Relaxed structures: R-3m PtCoO2(0001) on Cmcm NaAlF4(010)

11 cells of PtCoO2(0001) on 4 of NaAlF4(010), with [41-50] along [100]; the film is strained by +3.8% and −4.1% in the plane and +0.3% along its normal. The learned potential PET-MAD placed the film on the substrate, for up to three pairs of terminations. DFT then relaxed up to 6 Å on each side of the interface, with the rest of the substrate held and the rest of the film rigid, and the same atoms of each slab alone.

The interface (24 Al, 22 Co, 96 F, 24 Na, 44 O and 22 Pt atoms), relaxed in r2SCAN+rVV10:
232
Lattice="7.2127 0 0 0 10.4296 0 0 0 46.08" pbc="T T F"
F 3.605 0.036 7.027
F 7.211 0.036 7.027
F 3.606 2.583 7.037
F 7.212 2.583 7.037
Na 1.801 3.917 7.019
Na 5.407 3.917 7.019
F 3.605 5.251 7.027
F 7.211 5.251 7.027
F 3.606 7.798 7.037
F 7.212 7.798 7.037
Na 1.801 9.132 7.019
Na 5.407 9.132 7.019
Al 0 1.304 8.242
Al 3.606 1.304 8.242
Al 0 6.519 8.242
Al 3.606 6.519 8.242
F 1.802 1.302 8.336
F 5.409 1.302 8.336
F 1.802 6.516 8.336
F 5.409 6.516 8.336
F 3.604 2.602 9.548
F 7.21 2.602 9.548
F 0 5.211 9.54
F 3.606 5.211 9.54
F 3.604 7.816 9.548
F 7.21 7.816 9.548
F 0 10.426 9.54
F 3.606 10.426 9.54
Al 0.001 3.911 10.816
F 1.803 3.912 10.75
Al 3.607 3.911 10.816
F 5.41 3.912 10.75
Al 0.001 9.126 10.816
F 1.803 9.127 10.75
Al 3.607 9.126 10.816
F 5.41 9.127 10.75
F 0 2.666 12.078
F 3.606 2.666 12.078
F 0 5.156 12.078
F 3.606 5.156 12.078
F 0 7.881 12.078
F 3.606 7.881 12.078
F 0 10.371 12.078
F 3.606 10.371 12.078
Na 1.803 1.304 12.432
Na 5.41 1.304 12.432
Na 1.803 6.518 12.432
Na 5.41 6.518 12.432
Na 0 3.911 14.047
Na 3.606 3.911 14.047
Na 0 9.126 14.047
Na 3.606 9.126 14.047
F 1.803 0.059 14.4
F 5.41 0.059 14.4
F 1.803 2.549 14.4
F 5.41 2.549 14.4
F 1.803 5.274 14.4
F 5.41 5.274 14.4
F 1.803 7.764 14.4
F 5.41 7.764 14.4
F 0 1.304 15.728
Al 1.803 1.304 15.664
F 3.606 1.304 15.728
Al 5.41 1.304 15.664
F 0 6.518 15.728
Al 1.803 6.518 15.664
F 3.606 6.518 15.728
Al 5.41 6.518 15.664
F 1.803 0 16.931
F 5.41 0 16.931
F 1.803 2.607 16.931
F 5.41 2.607 16.931
F 1.803 5.215 16.931
F 5.41 5.215 16.931
F 1.803 7.822 16.931
F 5.41 7.822 16.931
F 0 3.911 18.134
F 3.606 3.911 18.134
F 0 9.126 18.134
F 3.606 9.126 18.134
Al 1.803 3.911 18.197
Al 5.41 3.911 18.197
Al 1.803 9.126 18.197
Al 5.41 9.126 18.197
F 1.803 2.666 19.461
F 5.41 2.666 19.461
F 1.803 5.156 19.461
F 5.41 5.156 19.461
F 1.803 7.881 19.461
F 5.41 7.881 19.461
F 1.803 10.371 19.461
F 5.41 10.371 19.461
Na 0 1.304 19.815
Na 3.606 1.304 19.815
Na 0 6.518 19.815
Na 3.606 6.518 19.815
Na 1.803 3.911 21.429
Na 5.41 3.911 21.429
Na 1.803 9.126 21.429
Na 5.41 9.126 21.429
F 0 0.059 21.783
F 3.606 0.059 21.783
F 0 2.549 21.783
F 3.606 2.549 21.783
F 0 5.274 21.783
F 3.606 5.274 21.783
F 0 7.764 21.783
F 3.606 7.764 21.783
Al 0.015 1.323 23.049
Al 3.625 1.288 23.047
Al 3.593 6.499 23.05
Al 7.196 6.534 23.047
F 1.818 1.147 23.135
F 5.425 1.501 23.127
F 5.396 6.322 23.127
F 1.791 6.676 23.131
F 6.929 7.968 24.132
F 3.897 10.282 24.13
F 0.242 2.72 24.231
F 3.368 5.103 24.231
F 7.039 0.142 24.433
F 3.448 2.487 24.446
F 0.164 5.337 24.446
F 3.781 7.68 24.433
F 1.805 9.128 24.985
F 5.413 3.916 25.101
Al 0.069 9.085 25.519
Al 3.542 9.165 25.519
Al 3.674 3.932 25.589
Al 7.152 3.894 25.589
F 5.412 9.122 25.791
F 1.807 3.911 25.858
F 3.346 0.183 26.441
F 0.271 7.637 26.442
F 6.983 2.498 26.642
F 3.84 5.328 26.646
Na 5.389 1.016 26.657
Na 5.438 6.806 26.672
Na 1.76 1.586 26.754
Na 1.849 6.227 26.786
F 3.973 2.82 26.929
F 6.863 5.005 26.935
F 3.267 8.103 26.899
F 0.341 10.152 26.895
Pt 5.101 0.059 29.277
Pt 2.595 0.915 29.335
Pt 7.015 2.062 29.315
Pt 4.338 2.97 29.286
Pt 1.81 3.893 29.279
Pt 6.49 4.864 29.283
Pt 3.794 5.766 29.317
Pt 0.982 6.957 29.341
Pt 5.7 7.803 29.282
Pt 3.134 8.568 29.288
Pt 0.462 9.708 29.287
O 7.018 2.023 31.31
O 4.388 2.973 31.268
O 6.37 4.871 31.267
O 3.737 5.823 31.309
O 3.084 8.66 31.274
O 0.458 9.619 31.275
O 5.05 0.136 31.378
O 2.417 1.091 31.358
O 1.765 3.928 31.357
O 1.121 6.757 31.357
O 5.697 7.712 31.378
Co 6.614 0.446 32.294
Co 3.995 1.391 32.303
Co 1.371 2.346 32.304
Co 5.961 3.288 32.265
Co 3.335 4.239 32.286
Co 0.714 5.18 32.299
Co 5.306 6.138 32.291
Co 2.683 7.08 32.285
Co 0.059 8.029 32.302
Co 4.647 8.975 32.31
Co 2.024 9.931 32.281
O 0.976 0.749 33.265
O 5.566 1.716 33.262
O 2.935 2.669 33.267
O 0.296 3.602 33.264
O 4.913 4.539 33.25
O 2.282 5.499 33.267
O 6.865 6.452 33.27
O 4.246 7.381 33.269
O 1.638 8.345 33.258
O 6.215 9.297 33.27
O 3.577 10.247 33.269
Pt 0.964 0.763 35.267
Pt 5.554 1.711 35.267
Pt 2.932 2.659 35.267
Pt 0.309 3.607 35.267
Pt 4.899 4.555 35.267
Pt 2.276 5.503 35.267
Pt 6.866 6.452 35.267
Pt 4.243 7.4 35.267
Pt 1.62 8.348 35.267
Pt 6.21 9.296 35.267
Pt 3.587 10.244 35.267
O 0.962 0.77 37.238
O 5.552 1.718 37.238
O 2.929 2.666 37.238
O 0.306 3.615 37.238
O 4.896 4.563 37.238
O 2.273 5.511 37.238
O 6.863 6.459 37.238
O 4.24 7.407 37.238
O 1.617 8.355 37.238
O 6.207 9.303 37.238
O 3.585 10.252 37.238
Co 5.152 0.134 38.242
Co 2.53 1.082 38.242
Co 7.12 2.031 38.242
Co 4.497 2.979 38.242
Co 1.874 3.927 38.242
Co 6.464 4.875 38.242
Co 3.841 5.823 38.242
Co 1.218 6.771 38.242
Co 5.808 7.719 38.242
Co 3.185 8.668 38.242
Co 0.562 9.616 38.242
O 6.707 0.451 39.12
O 4.084 1.399 39.12
O 1.461 2.347 39.12
O 6.051 3.296 39.12
O 3.428 4.244 39.12
O 0.805 5.192 39.12
O 5.395 6.14 39.12
O 2.772 7.088 39.12
O 0.15 8.036 39.12
O 4.739 8.985 39.12
O 2.117 9.933 39.12

The strained slab of R-3m PtCoO2(0001) alone (22 Co, 44 O and 22 Pt atoms), relaxed in r2SCAN+rVV10:
88
Lattice="7.2127 0 0 0 10.4296 0 0 0 23.04" pbc="T T F"
Pt 5.093 0.121 6.633
Pt 2.47 1.069 6.633
Pt 7.06 2.017 6.633
Pt 4.437 2.966 6.633
Pt 1.814 3.914 6.633
Pt 6.404 4.862 6.633
Pt 3.782 5.81 6.633
Pt 1.159 6.758 6.633
Pt 5.749 7.707 6.633
Pt 3.126 8.655 6.633
Pt 0.503 9.603 6.633
O 5.063 0.13 8.654
O 2.441 1.078 8.654
O 7.03 2.026 8.654
O 4.408 2.974 8.654
O 1.785 3.923 8.654
O 6.375 4.871 8.654
O 3.752 5.819 8.654
O 1.129 6.767 8.654
O 5.719 7.715 8.654
O 3.096 8.663 8.654
O 0.474 9.611 8.654
Co 6.631 0.444 9.624
Co 4.008 1.392 9.625
Co 1.385 2.34 9.624
Co 5.975 3.288 9.624
Co 3.352 4.237 9.625
Co 0.729 5.185 9.624
Co 5.319 6.133 9.625
Co 2.697 7.081 9.624
Co 0.074 8.029 9.625
Co 4.664 8.977 9.624
Co 2.041 9.925 9.625
O 0.984 0.758 10.599
O 5.574 1.706 10.599
O 2.951 2.654 10.599
O 0.328 3.602 10.599
O 4.918 4.551 10.599
O 2.295 5.499 10.599
O 6.885 6.447 10.599
O 4.262 7.395 10.599
O 1.64 8.343 10.599
O 6.229 9.291 10.599
O 3.607 10.239 10.599
Pt 0.979 0.762 12.6
Pt 5.569 1.71 12.6
Pt 2.946 2.658 12.6
Pt 0.324 3.606 12.6
Pt 4.914 4.554 12.6
Pt 2.291 5.502 12.6
Pt 6.881 6.451 12.6
Pt 4.258 7.399 12.6
Pt 1.635 8.347 12.6
Pt 6.225 9.295 12.6
Pt 3.602 10.243 12.6
O 0.977 0.769 14.572
O 5.567 1.717 14.572
O 2.944 2.665 14.572
O 0.321 3.614 14.572
O 4.911 4.562 14.572
O 2.288 5.51 14.572
O 6.878 6.458 14.572
O 4.255 7.406 14.572
O 1.633 8.354 14.572
O 6.222 9.302 14.572
O 3.6 10.251 14.572
Co 5.167 0.133 15.576
Co 2.545 1.081 15.576
Co 7.135 2.03 15.576
Co 4.512 2.978 15.576
Co 1.889 3.926 15.576
Co 6.479 4.874 15.576
Co 3.856 5.822 15.576
Co 1.233 6.77 15.576
Co 5.823 7.718 15.576
Co 3.2 8.667 15.576
Co 0.578 9.615 15.576
O 6.722 0.45 16.454
O 4.099 1.398 16.454
O 1.476 2.346 16.454
O 6.066 3.295 16.454
O 3.443 4.243 16.454
O 0.82 5.191 16.454
O 5.41 6.139 16.454
O 2.787 7.087 16.454
O 0.165 8.035 16.454
O 4.755 8.983 16.454
O 2.132 9.932 16.454

The interface (24 Al, 22 Co, 96 F, 24 Na, 44 O and 22 Pt atoms), relaxed in r2SCAN+rVV10:
232
Lattice="7.2127 0 0 0 10.4296 0 0 0 46.08" pbc="T T F"
F 3.605 0.036 6.801
F 7.211 0.036 6.801
F 3.606 2.583 6.811
F 7.212 2.583 6.811
Na 1.801 3.917 6.793
Na 5.407 3.917 6.793
F 3.605 5.251 6.801
F 7.211 5.251 6.801
F 3.606 7.798 6.811
F 7.212 7.798 6.811
Na 1.801 9.132 6.793
Na 5.407 9.132 6.793
Al 0 1.304 8.016
Al 3.606 1.304 8.016
Al 0 6.519 8.016
Al 3.606 6.519 8.016
F 1.802 1.302 8.111
F 5.409 1.302 8.111
F 1.802 6.516 8.111
F 5.409 6.516 8.111
F 3.604 2.602 9.323
F 7.21 2.602 9.323
F 0 5.211 9.315
F 3.606 5.211 9.315
F 3.604 7.816 9.323
F 7.21 7.816 9.323
F 0 10.426 9.315
F 3.606 10.426 9.315
F 1.803 3.912 10.525
F 5.41 3.912 10.525
F 1.803 9.127 10.525
F 5.41 9.127 10.525
Al 0.001 3.911 10.59
Al 3.607 3.911 10.59
Al 0.001 9.126 10.59
Al 3.607 9.126 10.59
F 0 2.666 11.853
F 3.606 2.666 11.853
F 0 5.156 11.853
F 3.606 5.156 11.853
F 0 7.881 11.853
F 3.606 7.881 11.853
F 0 10.371 11.853
F 3.606 10.371 11.853
Na 1.803 1.304 12.206
Na 5.41 1.304 12.206
Na 1.803 6.518 12.206
Na 5.41 6.518 12.206
Na 0 3.911 13.821
Na 3.606 3.911 13.821
Na 0 9.126 13.821
Na 3.606 9.126 13.821
F 1.803 0.059 14.175
F 5.41 0.059 14.175
F 1.803 2.549 14.175
F 5.41 2.549 14.175
F 1.803 5.274 14.175
F 5.41 5.274 14.175
F 1.803 7.764 14.175
F 5.41 7.764 14.175
Al 1.803 1.304 15.438
Al 5.41 1.304 15.438
Al 1.803 6.518 15.438
Al 5.41 6.518 15.438
F 0 1.304 15.502
F 3.606 1.304 15.502
F 0 6.518 15.502
F 3.606 6.518 15.502
F 1.803 0 16.705
F 5.41 0 16.705
F 1.803 2.607 16.705
F 5.41 2.607 16.705
F 1.803 5.215 16.705
F 5.41 5.215 16.705
F 1.803 7.822 16.705
F 5.41 7.822 16.705
F 0 3.911 17.908
F 3.606 3.911 17.908
F 0 9.126 17.908
F 3.606 9.126 17.908
Al 1.803 3.911 17.972
Al 5.41 3.911 17.972
Al 1.803 9.126 17.972
Al 5.41 9.126 17.972
F 1.803 2.666 19.235
F 5.41 2.666 19.235
F 1.803 5.156 19.235
F 5.41 5.156 19.235
F 1.803 7.881 19.235
F 5.41 7.881 19.235
F 1.803 10.371 19.235
F 5.41 10.371 19.235
Na 0 1.304 19.589
Na 3.606 1.304 19.589
Na 0 6.518 19.589
Na 3.606 6.518 19.589
Na 1.803 3.911 21.204
Na 5.41 3.911 21.204
Na 1.803 9.126 21.204
Na 5.41 9.126 21.204
F 0 0.059 21.557
F 3.606 0.059 21.557
F 0 2.549 21.557
F 3.606 2.549 21.557
F 0 5.274 21.557
F 3.606 5.274 21.557
F 0 7.764 21.557
F 3.606 7.764 21.557
Al 0 1.304 22.825
Al 3.606 1.304 22.825
Al 0 6.518 22.825
Al 3.606 6.519 22.826
F 5.409 1.22 22.894
F 1.803 1.387 22.892
F 5.41 6.417 22.896
F 1.803 6.621 22.894
F 3.702 2.61 24.101
F 7.112 2.612 24.098
F 0.12 5.21 24.097
F 3.483 5.208 24.096
F 3.73 7.826 24.101
F 7.095 7.83 24.095
F 0.104 10.427 24.099
F 3.507 10.423 24.095
F 1.799 3.701 25.342
F 5.404 4.122 25.297
F 1.808 8.914 25.304
F 5.415 9.342 25.336
Al 3.603 3.912 25.397
Al 7.205 3.907 25.398
Al 0.007 9.128 25.395
Al 3.609 9.133 25.4
F 7.075 2.641 26.614
F 3.734 2.664 26.627
F 0.098 5.173 26.611
F 3.493 5.19 26.606
F 3.727 7.872 26.617
F 7.105 7.852 26.604
F 0.141 10.379 26.621
F 3.485 10.4 26.614
Na 5.41 1.163 26.739
Na 1.804 1.453 26.745
Na 5.407 6.403 26.673
Na 1.804 6.64 26.72
O 1.5 2.624 29.242
O 5.428 6.427 29.23
O 6.733 0.744 29.265
O 4.126 1.678 29.262
O 6.082 3.581 29.273
O 3.465 4.526 29.294
O 0.849 5.485 29.265
O 2.795 7.368 29.255
O 0.185 8.322 29.29
O 4.774 9.272 29.267
O 2.146 10.225 29.263
Co 3.051 2.944 30.148
Co 0.431 3.896 30.14
Co 5.023 4.847 30.149
Co 4.357 7.69 30.143
Co 6.328 9.586 30.15
Co 3.707 0.1 30.15
Co 1.081 1.054 30.157
Co 5.674 2.005 30.16
Co 2.398 5.791 30.161
Co 6.983 6.739 30.15
Co 1.74 8.643 30.15
O 5.278 0.416 31.16
O 2.654 1.365 31.157
O 0.035 2.32 31.157
O 4.619 3.263 31.159
O 1.994 4.201 31.158
O 6.59 5.159 31.156
O 3.974 6.111 31.158
O 1.344 7.054 31.158
O 5.924 7.998 31.153
O 3.306 8.947 31.157
O 0.685 9.901 31.16
Pt 5.263 0.416 33.138
Pt 2.639 1.365 33.137
Pt 0.015 2.318 33.137
Pt 4.604 3.265 33.137
Pt 1.984 4.208 33.137
Pt 6.576 5.158 33.136
Pt 3.953 6.107 33.137
Pt 1.326 7.056 33.137
Pt 5.914 8.004 33.135
Pt 3.293 8.951 33.137
Pt 0.672 9.899 33.138
O 5.253 0.419 35.138
O 2.63 1.367 35.138
O 0.007 2.315 35.138
O 4.597 3.263 35.138
O 1.974 4.211 35.138
O 6.564 5.16 35.138
O 3.941 6.108 35.138
O 1.319 7.056 35.138
O 5.909 8.004 35.138
O 3.286 8.952 35.138
O 0.663 9.9 35.138
Co 6.822 0.732 36.104
Co 4.199 1.68 36.104
Co 1.576 2.628 36.104
Co 6.166 3.577 36.104
Co 3.543 4.525 36.104
Co 0.921 5.473 36.104
Co 5.511 6.421 36.104
Co 2.888 7.369 36.104
Co 0.265 8.317 36.104
Co 4.855 9.265 36.104
Co 2.232 10.214 36.104
O 3.798 0.099 37.045
O 1.175 1.047 37.045
O 5.765 1.995 37.045
O 3.142 2.943 37.045
O 0.519 3.891 37.045
O 5.109 4.839 37.045
O 2.486 5.788 37.045
O 7.076 6.736 37.045
O 4.453 7.684 37.045
O 1.831 8.632 37.045
O 6.42 9.58 37.045
Pt 3.785 0.117 39.145
Pt 1.162 1.065 39.145
Pt 5.752 2.013 39.145
Pt 3.129 2.961 39.145
Pt 0.506 3.909 39.145
Pt 5.096 4.858 39.145
Pt 2.473 5.806 39.145
Pt 7.063 6.754 39.145
Pt 4.441 7.702 39.145
Pt 1.818 8.65 39.145
Pt 6.408 9.598 39.145

The strained slab of R-3m PtCoO2(0001) alone (22 Co, 44 O and 22 Pt atoms), relaxed in r2SCAN+rVV10:
88
Lattice="7.2127 0 0 0 10.4296 0 0 0 23.04" pbc="T T F"
O 6.747 0.739 6.571
O 4.125 1.688 6.571
O 1.502 2.635 6.571
O 6.092 3.584 6.571
O 3.469 4.532 6.571
O 0.846 5.48 6.571
O 5.436 6.428 6.571
O 2.813 7.376 6.571
O 0.19 8.325 6.571
O 4.78 9.273 6.571
O 2.158 10.221 6.571
Co 3.713 0.107 7.458
Co 1.091 1.055 7.458
Co 5.68 2.003 7.458
Co 3.058 2.951 7.458
Co 0.435 3.899 7.458
Co 5.025 4.847 7.458
Co 2.402 5.795 7.458
Co 6.992 6.744 7.457
Co 4.369 7.692 7.458
Co 1.746 8.64 7.458
Co 6.336 9.588 7.458
O 5.284 0.419 8.465
O 2.661 1.368 8.465
O 0.038 2.316 8.465
O 4.628 3.264 8.465
O 2.005 4.212 8.465
O 6.596 5.16 8.465
O 3.973 6.108 8.465
O 1.349 7.056 8.465
O 5.94 8.005 8.465
O 3.317 8.953 8.465
O 0.694 9.901 8.465
Pt 5.274 0.421 10.444
Pt 2.651 1.369 10.444
Pt 0.028 2.318 10.444
Pt 4.618 3.266 10.444
Pt 1.995 4.214 10.444
Pt 6.585 5.162 10.444
Pt 3.962 6.11 10.444
Pt 1.339 7.058 10.444
Pt 5.929 8.006 10.444
Pt 3.307 8.955 10.444
Pt 0.684 9.903 10.444
O 5.269 0.423 12.445
O 2.646 1.371 12.445
O 0.023 2.319 12.445
O 4.613 3.267 12.445
O 1.99 4.215 12.445
O 6.58 5.163 12.445
O 3.957 6.112 12.445
O 1.334 7.06 12.445
O 5.924 8.008 12.445
O 3.301 8.956 12.445
O 0.679 9.904 12.445
Co 6.838 0.736 13.411
Co 4.215 1.684 13.411
Co 1.592 2.632 13.411
Co 6.182 3.58 13.411
Co 3.559 4.529 13.411
Co 0.936 5.477 13.411
Co 5.526 6.425 13.411
Co 2.904 7.373 13.411
Co 0.281 8.321 13.411
Co 4.871 9.269 13.411
Co 2.248 10.217 13.411
O 3.813 0.102 14.352
O 1.191 1.051 14.352
O 5.781 1.999 14.352
O 3.158 2.947 14.352
O 0.535 3.895 14.352
O 5.125 4.843 14.352
O 2.502 5.791 14.352
O 7.092 6.739 14.352
O 4.469 7.688 14.352
O 1.846 8.636 14.352
O 6.436 9.584 14.352
Pt 3.801 0.121 16.453
Pt 1.178 1.069 16.453
Pt 5.768 2.017 16.453
Pt 3.145 2.965 16.453
Pt 0.522 3.913 16.453
Pt 5.112 4.861 16.453
Pt 2.489 5.81 16.453
Pt 7.079 6.758 16.453
Pt 4.456 7.706 16.453
Pt 1.834 8.654 16.453
Pt 6.423 9.602 16.453
